Relaxed surfaces of ScWC2 (P63/mmc)

Miller indices refer to the conventional cell with roughly a = 3.0 Å, c = 10.9 Å. A slab's termination, or an adsorbate's site, needn't be the most stable one. Unless it was free, the lattice is the bulk crystal's, which may come from another functional.

A (10-12) slab (40 C, 20 Sc and 20 W atoms), relaxed in r2SCAN:
80
Lattice="6.2122 0 0 0 11.8851 0 0 0 27.3746" pbc="T T F"
C 6.206 7.162 7.617
C 4.669 10.92 8.429
C 1.577 3.922 8.604
C 4.63 3.923 8.587
W 6.192 5.592 8.642
C 4.658 0.426 8.832
Sc 3.095 2.279 8.813
Sc 0.013 2.356 8.838
W 3.105 5.264 8.772
Sc 4.747 8.453 8.841
Sc 1.476 8.264 8.883
C 1.553 0.589 9.01
W 0.154 11.103 9.493
W 2.957 11.079 9.483
C 1.54 6.224 9.884
C 4.65 6.236 9.871
C 3.08 9.065 10.243
C 0.027 9.061 10.292
W 1.603 4.24 10.911
W 4.606 4.236 10.915
C 3.118 2.707 11.071
C 6.201 2.747 11.071
Sc 4.666 1.118 11.32
Sc 3.108 7.076 11.295
Sc 1.548 1.175 11.366
Sc 6.208 7.06 11.354
C 3.13 11.324 11.464
C 6.189 11.328 11.472
W 1.552 9.781 11.673
W 4.662 9.779 11.686
C 6.208 4.937 12.232
C 3.104 4.946 12.26
C 1.555 7.874 12.739
C 4.653 7.875 12.733
W 3.11 3.019 13.283
W 6.206 3.025 13.288
C 1.548 1.53 13.548
C 4.662 1.501 13.537
Sc 1.553 5.797 13.687
Sc 4.659 5.797 13.687
Sc 0 11.737 13.691
Sc 3.106 11.742 13.683
C 1.558 10.064 13.827
C 4.656 10.093 13.838
W 3.112 8.569 14.087
W 6.208 8.574 14.091
C 1.551 3.72 14.636
C 4.666 3.719 14.642
C 0.002 6.647 15.115
C 3.11 6.657 15.143
W 1.554 1.812 15.701
W 4.656 1.814 15.688
C 3.13 0.265 15.902
C 6.188 0.269 15.911
Sc 3.11 4.534 16.021
Sc 1.558 10.419 16.009
Sc 6.211 4.517 16.08
Sc 4.653 10.476 16.055
C 3.118 8.846 16.303
C 6.201 8.887 16.304
W 1.503 7.354 16.464
W 4.713 7.358 16.46
C 0.026 2.528 17.131
C 3.079 2.533 17.082
C 1.566 5.37 17.491
C 4.668 5.358 17.504
W 0.149 0.514 17.892
W 2.952 0.491 17.882
C 1.554 11.004 18.364
Sc 4.571 3.141 18.534
Sc 1.63 3.33 18.492
Sc 3.093 9.238 18.537
C 4.66 11.167 18.542
W 0.001 6.329 18.602
Sc 0.011 9.315 18.562
W 3.126 6.002 18.733
C 1.529 7.672 18.771
C 4.688 7.671 18.788
C 4.65 0.673 18.946
C 3.112 4.431 19.758

A (10-12) slab (32 C, 16 Sc and 16 W atoms), relaxed in r2SCAN with the first 26 atoms held:
64
Lattice="6.2122 0 0 0 11.8851 0 0 0 24.4944" pbc="T T F"
W 1.553 4.246 10.889
W 4.659 4.246 10.889
C 0 2.74 11.13
C 3.106 2.74 11.13
Sc 1.553 1.072 11.289
Sc 4.659 1.072 11.289
Sc 0 7.015 11.289
Sc 3.106 7.015 11.289
C 0 11.289 11.448
C 3.106 11.289 11.448
W 1.553 9.783 11.688
W 4.659 9.783 11.688
C 0 4.941 12.247
C 3.106 4.941 12.247
C 1.553 7.87 12.729
C 4.659 7.87 12.729
W 0 3.029 13.288
W 3.106 3.029 13.288
C 1.553 1.522 13.528
C 4.659 1.522 13.528
Sc 1.553 5.797 13.687
Sc 4.659 5.797 13.687
Sc 0 11.739 13.687
Sc 3.106 11.739 13.687
C 1.553 10.072 13.846
C 4.659 10.072 13.846
C 0 7.153 7.587
C 1.551 10.953 8.205
C 4.661 10.953 8.205
C 1.577 3.911 8.594
C 4.635 3.911 8.594
W 0 5.574 8.608
W 3.106 5.24 8.73
C 1.552 0.466 8.797
C 4.66 0.466 8.797
Sc 0 2.337 8.844
Sc 3.106 2.273 8.822
Sc 1.473 8.328 8.81
Sc 4.739 8.328 8.81
W 0 11.023 9.429
W 3.106 10.998 9.426
C 1.55 6.229 9.847
C 4.662 6.229 9.847
C 3.106 9.046 10.235
C 0 9.041 10.263
W 0 8.577 14.085
W 3.106 8.574 14.078
C 1.532 3.772 14.694
C 4.681 3.772 14.694
C 3.106 6.535 15.205
C 0 6.596 15.154
W 1.395 1.757 15.527
W 4.817 1.757 15.527
C 0 0.352 15.981
Sc 0 4.511 16.027
Sc 3.106 4.283 16.075
Sc 1.542 10.526 16.12
Sc 4.67 10.526 16.12
C 3.106 0.537 16.189
W 1.574 7.502 16.266
W 4.638 7.502 16.266
C 0 8.914 16.367
C 3.106 8.93 16.372
C 3.106 1.927 16.593

A (10-12) slab (32 C, 16 Sc and 16 W atoms), relaxed in r2SCAN with the first 33 atoms held:
64
Lattice="6.2122 0 0 0 11.8851 0 0 0 24.4944" pbc="T T F"
C 0 7.153 6.337
C 1.551 10.953 6.955
C 4.661 10.953 6.955
C 1.577 3.911 7.344
C 4.635 3.911 7.344
W 0 5.574 7.358
C 1.552 0.466 7.547
C 4.66 0.466 7.547
W 3.106 5.24 7.48
Sc 0 2.337 7.594
Sc 3.106 2.273 7.572
Sc 1.473 8.328 7.56
Sc 4.739 8.328 7.56
W 0 11.023 8.179
W 3.106 10.998 8.176
C 1.55 6.229 8.597
C 4.662 6.229 8.597
C 0 9.041 9.013
C 3.106 9.046 8.985
W 1.553 4.246 9.639
W 4.659 4.246 9.639
C 0 2.74 9.88
C 3.106 2.74 9.88
Sc 1.553 1.072 10.039
Sc 4.659 1.072 10.039
Sc 0 7.015 10.039
Sc 3.106 7.015 10.039
C 0 11.289 10.198
C 3.106 11.289 10.198
W 1.553 9.783 10.438
W 4.659 9.783 10.438
C 0 4.941 10.997
C 3.106 4.941 10.997
C 1.553 7.872 11.472
C 4.659 7.872 11.472
W 0 3.032 12.021
W 3.106 3.035 12.013
C 1.568 1.472 12.228
C 4.644 1.472 12.228
Sc 1.555 5.776 12.412
Sc 4.658 5.776 12.412
Sc 0 11.616 12.365
Sc 3.106 11.682 12.401
C 1.57 10.078 12.641
C 4.643 10.078 12.641
W 0 8.561 12.835
W 3.106 8.564 12.829
C 1.53 3.749 13.42
C 4.682 3.749 13.42
C 3.106 6.516 13.944
C 0 6.574 13.89
W 1.394 1.714 14.217
W 4.819 1.714 14.217
C 0 0.324 14.701
Sc 3.106 4.242 14.802
Sc 0 4.482 14.756
C 3.106 0.502 14.899
Sc 1.542 10.509 14.879
Sc 4.67 10.509 14.879
W 1.572 7.474 15.005
W 4.64 7.474 15.005
C 0 8.888 15.119
C 3.106 8.901 15.127
C 3.106 1.894 15.285

A (10-12) slab (32 C, 16 Sc and 16 W atoms), relaxed in r2SCAN with the first 33 atoms held:
64
Lattice="6.2122 0 0 0 11.8851 0 0 0 24.4944" pbc="T T F"
C 3.106 1.927 6.652
C 0 8.914 6.878
C 3.106 8.93 6.873
W 1.574 7.502 6.979
W 4.638 7.502 6.979
C 3.106 0.537 7.055
Sc 1.542 10.526 7.124
Sc 4.67 10.526 7.124
Sc 3.106 4.283 7.169
Sc 0 4.511 7.217
C 0 0.352 7.264
W 1.395 1.757 7.717
W 4.817 1.757 7.717
C 3.106 6.535 8.04
C 0 6.596 8.091
C 1.532 3.772 8.55
C 4.681 3.772 8.55
W 0 8.577 9.16
W 3.106 8.574 9.166
C 1.553 10.072 9.398
C 4.659 10.072 9.398
Sc 1.553 5.797 9.557
Sc 4.659 5.797 9.557
Sc 0 11.739 9.557
Sc 3.106 11.739 9.557
C 1.553 1.522 9.716
C 4.659 1.522 9.716
W 0 3.029 9.957
W 3.106 3.029 9.957
C 1.553 7.87 10.516
C 4.659 7.87 10.516
C 0 4.941 10.997
C 3.106 4.941 10.997
W 1.548 9.786 11.552
W 4.664 9.786 11.552
C 0 11.357 11.709
C 3.106 11.359 11.703
Sc 1.546 1.114 11.928
Sc 4.666 1.114 11.928
Sc 0 7.055 11.897
Sc 3.106 7.064 11.963
C 0 2.73 12.178
C 3.106 2.691 12.169
W 1.594 4.232 12.324
W 4.618 4.232 12.324
C 0 9.073 12.955
C 3.106 9.078 12.985
C 1.549 6.248 13.37
C 4.663 6.248 13.37
W 3.106 11.034 13.749
W 0 11.055 13.75
C 1.552 0.478 14.432
C 4.661 0.478 14.432
Sc 3.106 2.27 14.442
Sc 0 2.35 14.419
Sc 1.47 8.378 14.417
Sc 4.742 8.378 14.417
W 3.106 5.251 14.476
C 1.58 3.928 14.639
C 4.632 3.928 14.639
W 0 5.611 14.595
C 1.552 10.952 14.978
C 4.66 10.952 14.978
C 0 7.179 15.626

A (10-12) slab with H added as an adsorbate (32 C, 1 H, 16 Sc and 16 W atoms), relaxed in r2SCAN with the first 33 atoms held:
65
Lattice="6.2122 0 0 0 11.8851 0 0 0 24.4944" pbc="T T F"
C 0 7.153 6.337
C 1.551 10.953 6.955
C 4.661 10.953 6.955
C 1.577 3.911 7.344
C 4.635 3.911 7.344
W 0 5.574 7.358
C 1.552 0.466 7.547
C 4.66 0.466 7.547
W 3.106 5.24 7.48
Sc 0 2.337 7.594
Sc 3.106 2.273 7.572
Sc 1.473 8.328 7.56
Sc 4.739 8.328 7.56
W 0 11.023 8.179
W 3.106 10.998 8.176
C 1.55 6.229 8.597
C 4.662 6.229 8.597
C 0 9.041 9.013
C 3.106 9.046 8.985
W 1.553 4.246 9.639
W 4.659 4.246 9.639
C 0 2.74 9.88
C 3.106 2.74 9.88
Sc 1.553 1.072 10.039
Sc 4.659 1.072 10.039
Sc 0 7.015 10.039
Sc 3.106 7.015 10.039
C 0 11.289 10.198
C 3.106 11.289 10.198
W 1.553 9.783 10.438
W 4.659 9.783 10.438
C 0 4.941 10.997
C 3.106 4.941 10.997
C 1.553 7.878 11.475
C 4.662 7.869 11.461
W 0.001 3.031 12.027
W 3.104 3.037 12.02
C 1.568 1.473 12.23
C 4.642 1.474 12.232
Sc 1.554 5.779 12.396
Sc 4.658 5.774 12.41
Sc 6.212 11.619 12.369
Sc 3.104 11.684 12.404
C 1.567 10.074 12.639
C 4.643 10.078 12.644
W 3.118 8.557 12.836
W 6.204 8.558 12.838
C 1.528 3.753 13.419
C 4.68 3.75 13.43
C 3.123 6.547 13.892
C 6.204 6.581 13.858
W 1.394 1.717 14.221
W 4.812 1.721 14.221
C 6.211 0.333 14.708
Sc 3.086 4.321 14.8
Sc 0.017 4.518 14.762
C 3.104 0.508 14.9
Sc 1.541 10.492 14.876
Sc 4.669 10.5 14.886
W 1.561 7.412 15.025
W 4.648 7.469 14.973
C 0.007 8.874 15.126
C 3.098 8.877 15.133
C 3.101 1.903 15.286
H 1.556 5.689 15.809

A (10-12) slab with H added as an adsorbate (32 C, 1 H, 16 Sc and 16 W atoms), relaxed in r2SCAN with the first 33 atoms held:
65
Lattice="6.2122 0 0 0 11.8851 0 0 0 24.4944" pbc="T T F"
C 3.106 1.927 6.652
C 0 8.914 6.878
C 3.106 8.93 6.873
W 1.574 7.502 6.979
W 4.638 7.502 6.979
C 3.106 0.537 7.055
Sc 1.542 10.526 7.124
Sc 4.67 10.526 7.124
Sc 3.106 4.283 7.169
Sc 0 4.511 7.217
C 0 0.352 7.264
W 1.395 1.757 7.717
W 4.817 1.757 7.717
C 3.106 6.535 8.04
C 0 6.596 8.091
C 1.532 3.772 8.55
C 4.681 3.772 8.55
W 0 8.577 9.16
W 3.106 8.574 9.166
C 1.553 10.072 9.398
C 4.659 10.072 9.398
Sc 1.553 5.797 9.557
Sc 4.659 5.797 9.557
Sc 0 11.739 9.557
Sc 3.106 11.739 9.557
C 1.553 1.522 9.716
C 4.659 1.522 9.716
W 0 3.029 9.957
W 3.106 3.029 9.957
C 1.553 7.87 10.516
C 4.659 7.87 10.516
C 0 4.941 10.997
C 3.106 4.941 10.997
W 1.548 9.781 11.557
W 4.664 9.781 11.557
C 0 11.343 11.716
C 3.106 11.346 11.704
Sc 1.547 1.096 11.94
Sc 4.665 1.096 11.94
Sc 0 7.033 11.904
Sc 3.106 7.049 11.942
C 0 2.739 12.177
C 3.106 2.686 12.164
W 1.599 4.234 12.332
W 4.613 4.234 12.332
C 0 9.054 12.983
C 3.106 9.06 12.99
C 1.539 6.218 13.34
C 4.673 6.218 13.34
W 0 11.019 13.768
W 3.106 11.005 13.764
C 1.549 0.489 14.382
C 4.663 0.489 14.382
Sc 3.106 2.288 14.414
Sc 0 2.363 14.398
Sc 1.505 8.263 14.429
Sc 4.707 8.263 14.429
W 3.106 5.312 14.542
C 1.591 3.947 14.622
C 4.621 3.947 14.622
W 0 5.567 14.597
C 1.555 11.004 15
C 4.657 11.004 15
H 3.106 6.998 15.349
C 0 7.106 15.645

A (10-12) slab with H added as an adsorbate (32 C, 1 H, 16 Sc and 16 W atoms), relaxed in r2SCAN with the first 33 atoms held:
65
Lattice="6.2122 0 0 0 11.8851 0 0 0 24.4944" pbc="T T F"
C 3.106 1.927 6.652
C 0 8.914 6.878
C 3.106 8.93 6.873
W 1.574 7.502 6.979
W 4.638 7.502 6.979
C 3.106 0.537 7.055
Sc 1.542 10.526 7.124
Sc 4.67 10.526 7.124
Sc 3.106 4.283 7.169
Sc 0 4.511 7.217
C 0 0.352 7.264
W 1.395 1.757 7.717
W 4.817 1.757 7.717
C 3.106 6.535 8.04
C 0 6.596 8.091
C 1.532 3.772 8.55
C 4.681 3.772 8.55
W 0 8.577 9.16
W 3.106 8.574 9.166
C 1.553 10.072 9.398
C 4.659 10.072 9.398
Sc 1.553 5.797 9.557
Sc 4.659 5.797 9.557
Sc 0 11.739 9.557
Sc 3.106 11.739 9.557
C 1.553 1.522 9.716
C 4.659 1.522 9.716
W 0 3.029 9.957
W 3.106 3.029 9.957
C 1.553 7.87 10.516
C 4.659 7.87 10.516
C 0 4.941 10.997
C 3.106 4.941 10.997
W 1.545 9.786 11.546
W 4.667 9.786 11.546
C 0 11.36 11.712
C 3.106 11.358 11.704
Sc 1.545 1.123 11.926
Sc 4.667 1.123 11.926
Sc 0 7.047 11.901
Sc 3.106 7.057 11.952
C 0 2.729 12.181
C 3.106 2.697 12.173
W 1.589 4.237 12.33
W 4.623 4.237 12.33
C 0 9.072 12.95
C 3.106 9.073 12.977
C 1.535 6.256 13.378
C 4.677 6.256 13.378
W 3.106 11.046 13.742
W 0 11.058 13.751
Sc 3.106 2.286 14.442
Sc 0 2.364 14.426
Sc 1.5 8.418 14.383
Sc 4.713 8.418 14.383
C 1.554 0.472 14.464
C 4.658 0.472 14.464
W 3.106 5.279 14.476
C 1.56 3.954 14.644
C 4.652 3.954 14.644
W 0 5.599 14.609
C 1.554 10.927 14.972
C 4.659 10.927 14.972
C 0 7.099 15.802
H 0 7.529 16.807

A (11-28) slab (36 C, 18 Sc and 18 W atoms), relaxed in r2SCAN:
72
Lattice="5.38 0 0 0 16.3303 0 0 0 23.1005" pbc="T T F"
C 0.952 4.659 7.449
C 4.428 12.825 7.449
C 0.717 0.996 7.489
Sc 0.087 7.05 7.538
C 4.663 9.161 7.489
Sc 5.293 15.215 7.538
W 1.621 2.896 7.718
W 3.758 11.061 7.718
C 3.464 3.298 8.327
C 1.916 11.464 8.327
C 1.827 7.809 8.523
C 3.553 15.975 8.523
Sc 2.628 5.721 8.568
Sc 2.752 13.887 8.568
W 4.501 1.589 8.656
W 0.879 9.754 8.656
W 1.796 0.391 9.533
C 0.851 2.466 9.55
C 4.461 6.599 9.468
W 3.584 8.557 9.533
C 4.529 10.631 9.55
C 0.918 14.765 9.468
Sc 5.343 4.556 9.559
Sc 0.037 12.721 9.559
C 3.575 1.208 10.509
W 0.861 7.398 10.532
C 1.805 9.374 10.509
W 4.519 15.563 10.532
Sc 2.669 3.353 10.591
C 1.773 5.436 10.593
Sc 2.711 11.519 10.591
C 3.607 13.601 10.593
C 0.927 0.047 11.471
C 4.453 8.212 11.471
Sc 0 2.151 11.55
C 4.453 4.255 11.629
W 3.578 6.234 11.55
Sc 0 10.316 11.55
C 0.927 12.421 11.629
W 1.802 14.399 11.55
Sc 2.711 0.949 12.51
C 1.773 7.031 12.508
Sc 2.669 9.114 12.51
C 3.607 15.196 12.508
C 1.805 3.094 12.592
W 0.861 5.069 12.568
C 3.575 11.259 12.592
W 4.519 13.235 12.568
Sc 5.343 7.911 13.541
Sc 0.037 16.076 13.541
C 4.529 1.836 13.551
W 3.584 3.911 13.567
C 4.461 5.868 13.633
C 0.851 10.001 13.551
W 1.796 12.076 13.567
C 0.918 14.033 13.633
W 0.879 2.714 14.444
W 4.501 10.879 14.444
Sc 2.628 6.746 14.532
Sc 2.752 14.911 14.532
C 1.827 4.658 14.578
C 3.553 12.823 14.578
C 1.916 1.004 14.774
C 3.464 9.169 14.774
W 3.758 1.406 15.382
W 1.621 9.572 15.382
C 4.663 3.306 15.611
Sc 0.087 5.417 15.563
C 0.717 11.471 15.611
Sc 5.293 13.582 15.563
C 0.952 7.808 15.652
C 4.428 15.973 15.652

A (11-28) slab with H added as an adsorbate (72 C, 1 H, 36 Sc and 36 W atoms), relaxed in r2SCAN with the first 80 atoms held:
145
Lattice="10.7599 0 0 0 16.3303 0 0 0 23.1005" pbc="T T F"
C 0.717 0.996 6.239
C 6.097 0.996 6.239
C 0.952 4.659 6.199
C 6.332 4.659 6.199
C 4.663 9.161 6.239
C 10.043 9.161 6.239
C 4.428 12.825 6.199
C 9.807 12.825 6.199
Sc 0.087 7.05 6.288
Sc 5.467 7.05 6.288
Sc 5.293 15.215 6.288
Sc 10.673 15.215 6.288
W 1.621 2.896 6.468
W 7.001 2.896 6.468
W 3.758 11.061 6.468
W 9.138 11.061 6.468
C 3.464 3.298 7.077
C 8.844 3.298 7.077
C 1.916 11.464 7.077
C 7.296 11.464 7.077
Sc 2.628 5.721 7.318
Sc 8.008 5.721 7.318
C 1.827 7.809 7.273
C 7.207 7.809 7.273
Sc 2.752 13.887 7.318
Sc 8.132 13.887 7.318
C 3.553 15.975 7.273
C 8.933 15.975 7.273
W 4.501 1.589 7.406
W 9.881 1.589 7.406
W 0.879 9.754 7.406
W 6.259 9.754 7.406
C 4.461 6.599 8.218
C 9.841 6.599 8.218
C 0.918 14.765 8.218
C 6.298 14.765 8.218
W 1.796 0.391 8.283
W 7.176 0.391 8.283
C 0.851 2.466 8.3
C 6.231 2.466 8.3
Sc 5.343 4.556 8.309
Sc 10.723 4.556 8.309
W 3.584 8.557 8.283
W 8.964 8.557 8.283
C 4.529 10.631 8.3
C 9.909 10.631 8.3
Sc 0.037 12.721 8.309
Sc 5.417 12.721 8.309
C 3.575 1.208 9.259
C 8.955 1.208 9.259
Sc 2.669 3.353 9.341
Sc 8.049 3.353 9.341
C 1.773 5.436 9.343
C 7.153 5.436 9.343
W 0.861 7.398 9.282
W 6.24 7.398 9.282
C 1.805 9.374 9.259
C 7.185 9.374 9.259
Sc 2.711 11.519 9.341
Sc 8.091 11.519 9.341
C 3.607 13.601 9.343
C 8.987 13.601 9.343
W 4.519 15.563 9.282
W 9.899 15.563 9.282
C 0.927 0.047 10.221
C 6.307 0.047 10.221
C 4.453 8.212 10.221
C 9.833 8.212 10.221
Sc 0 2.151 10.3
Sc 5.38 2.151 10.3
W 3.578 6.234 10.3
W 8.958 6.234 10.3
Sc 0 10.316 10.3
Sc 5.38 10.316 10.3
W 1.802 14.399 10.3
W 7.182 14.399 10.3
C 4.453 4.255 10.379
C 9.833 4.255 10.379
C 0.927 12.421 10.379
C 6.307 12.421 10.379
Sc 8.091 0.941 11.248
Sc 2.709 0.947 11.26
C 1.805 3.097 11.343
C 7.178 3.083 11.343
W 0.855 5.068 11.321
W 6.235 5.066 11.32
C 1.768 7.029 11.257
C 7.151 7.029 11.258
Sc 2.667 9.111 11.258
Sc 8.048 9.11 11.26
C 3.573 11.255 11.341
C 8.954 11.257 11.342
W 4.517 13.231 11.319
W 9.9 13.233 11.321
C 3.608 15.193 11.268
C 8.991 15.195 11.258
C 4.539 1.826 12.297
C 9.905 1.826 12.303
W 3.578 3.91 12.331
W 8.97 3.911 12.325
Sc 5.339 7.908 12.289
Sc 10.718 7.911 12.29
C 0.849 9.998 12.301
C 6.231 9.998 12.3
W 1.794 12.072 12.318
W 7.178 12.069 12.314
Sc 0.038 16.076 12.295
Sc 5.428 16.062 12.265
C 4.458 5.868 12.376
C 9.836 5.869 12.384
C 0.925 14.034 12.387
C 6.299 14.028 12.384
W 0.866 2.738 13.197
W 6.276 2.698 13.157
W 4.497 10.863 13.189
W 9.882 10.877 13.195
C 7.198 4.644 13.349
C 1.812 4.67 13.328
Sc 2.625 6.747 13.278
Sc 7.996 6.735 13.284
C 3.55 12.809 13.325
C 8.931 12.818 13.33
Sc 2.773 14.89 13.307
Sc 8.133 14.907 13.277
C 1.937 1.041 13.531
C 7.268 0.985 13.508
C 3.46 9.16 13.521
C 8.842 9.169 13.527
W 3.755 1.449 14.11
W 9.129 1.41 14.121
W 1.619 9.568 14.131
W 6.998 9.564 14.133
C 4.524 3.323 14.323
Sc 0.08 5.432 14.318
Sc 5.45 5.395 14.307
Sc 5.291 13.538 14.309
Sc 10.671 13.58 14.313
C 10.023 3.312 14.355
C 0.944 7.806 14.401
C 6.322 7.805 14.402
C 0.715 11.468 14.364
C 6.088 11.453 14.37
C 9.801 15.978 14.401
C 4.457 15.919 14.523
H 5.319 15.948 15.221

A (11-28) slab with H added as an adsorbate (72 C, 1 H, 36 Sc and 36 W atoms), relaxed in r2SCAN with the first 80 atoms held:
145
Lattice="10.7599 0 0 0 16.3303 0 0 0 23.1005" pbc="T T F"
C 0.717 0.996 6.239
C 6.097 0.996 6.239
C 0.952 4.659 6.199
C 6.332 4.659 6.199
C 4.663 9.161 6.239
C 10.043 9.161 6.239
C 4.428 12.825 6.199
C 9.807 12.825 6.199
Sc 0.087 7.05 6.288
Sc 5.467 7.05 6.288
Sc 5.293 15.215 6.288
Sc 10.673 15.215 6.288
W 1.621 2.896 6.468
W 7.001 2.896 6.468
W 3.758 11.061 6.468
W 9.138 11.061 6.468
C 3.464 3.298 7.077
C 8.844 3.298 7.077
C 1.916 11.464 7.077
C 7.296 11.464 7.077
Sc 2.628 5.721 7.318
Sc 8.008 5.721 7.318
C 1.827 7.809 7.273
C 7.207 7.809 7.273
Sc 2.752 13.887 7.318
Sc 8.132 13.887 7.318
C 3.553 15.975 7.273
C 8.933 15.975 7.273
W 4.501 1.589 7.406
W 9.881 1.589 7.406
W 0.879 9.754 7.406
W 6.259 9.754 7.406
C 4.461 6.599 8.218
C 9.841 6.599 8.218
C 0.918 14.765 8.218
C 6.298 14.765 8.218
W 1.796 0.391 8.283
W 7.176 0.391 8.283
C 0.851 2.466 8.3
C 6.231 2.466 8.3
Sc 5.343 4.556 8.309
Sc 10.723 4.556 8.309
W 3.584 8.557 8.283
W 8.964 8.557 8.283
C 4.529 10.631 8.3
C 9.909 10.631 8.3
Sc 0.037 12.721 8.309
Sc 5.417 12.721 8.309
C 3.575 1.208 9.259
C 8.955 1.208 9.259
Sc 2.669 3.353 9.341
Sc 8.049 3.353 9.341
C 1.773 5.436 9.343
C 7.153 5.436 9.343
W 0.861 7.398 9.282
W 6.24 7.398 9.282
C 1.805 9.374 9.259
C 7.185 9.374 9.259
Sc 2.711 11.519 9.341
Sc 8.091 11.519 9.341
C 3.607 13.601 9.343
C 8.987 13.601 9.343
W 4.519 15.563 9.282
W 9.899 15.563 9.282
C 0.927 0.047 10.221
C 6.307 0.047 10.221
C 4.453 8.212 10.221
C 9.833 8.212 10.221
Sc 0 2.151 10.3
Sc 5.38 2.151 10.3
W 3.578 6.234 10.3
W 8.958 6.234 10.3
Sc 0 10.316 10.3
Sc 5.38 10.316 10.3
W 1.802 14.399 10.3
W 7.182 14.399 10.3
C 4.453 4.255 10.379
C 9.833 4.255 10.379
C 0.927 12.421 10.379
C 6.307 12.421 10.379
Sc 8.111 0.903 11.23
Sc 2.693 0.942 11.275
C 1.785 3.076 11.331
C 7.19 3.071 11.328
W 0.866 5.073 11.309
W 6.263 5.08 11.308
C 1.767 7.038 11.255
C 7.157 7.036 11.262
Sc 2.668 9.115 11.255
Sc 8.049 9.114 11.259
C 3.572 11.253 11.333
C 8.948 11.253 11.343
W 4.518 13.23 11.312
W 9.892 13.222 11.318
C 3.615 15.207 11.267
C 8.991 15.179 11.255
C 9.927 1.81 12.296
W 8.998 3.919 12.329
W 3.503 3.963 12.258
Sc 5.342 7.916 12.284
Sc 10.719 7.915 12.287
C 0.848 9.996 12.3
C 6.231 9.995 12.3
W 1.79 12.053 12.311
W 7.174 12.071 12.32
Sc 0.039 16.056 12.287
C 4.47 5.875 12.355
C 9.849 5.875 12.372
C 0.901 14.01 12.368
C 6.292 14.031 12.39
Sc 5.426 16.071 12.364
C 4.557 2.061 12.601
W 0.865 2.705 13.197
W 6.525 2.668 13.15
W 4.5 10.867 13.197
W 9.875 10.876 13.201
C 1.82 4.664 13.34
Sc 8.014 6.746 13.29
Sc 2.624 6.764 13.278
C 3.547 12.792 13.314
C 8.928 12.807 13.339
Sc 2.722 14.85 13.252
Sc 8.131 14.91 13.29
C 7.239 4.664 13.369
C 1.867 0.92 13.528
C 7.326 0.863 13.476
C 3.458 9.159 13.52
C 8.833 9.165 13.531
C 4.605 3.087 13.819
W 9.155 1.389 14.113
W 1.617 9.566 14.133
W 6.989 9.55 14.138
Sc 5.441 5.326 14.237
W 3.608 1.208 14.325
C 10.037 3.309 14.344
Sc 0.082 5.421 14.31
Sc 5.266 13.566 14.322
Sc 10.674 13.579 14.314
C 0.945 7.803 14.399
C 6.31 7.783 14.388
C 6.08 11.441 14.373
C 0.714 11.462 14.359
C 4.354 15.814 14.428
C 9.825 15.95 14.394
H 3.446 1.817 15.96
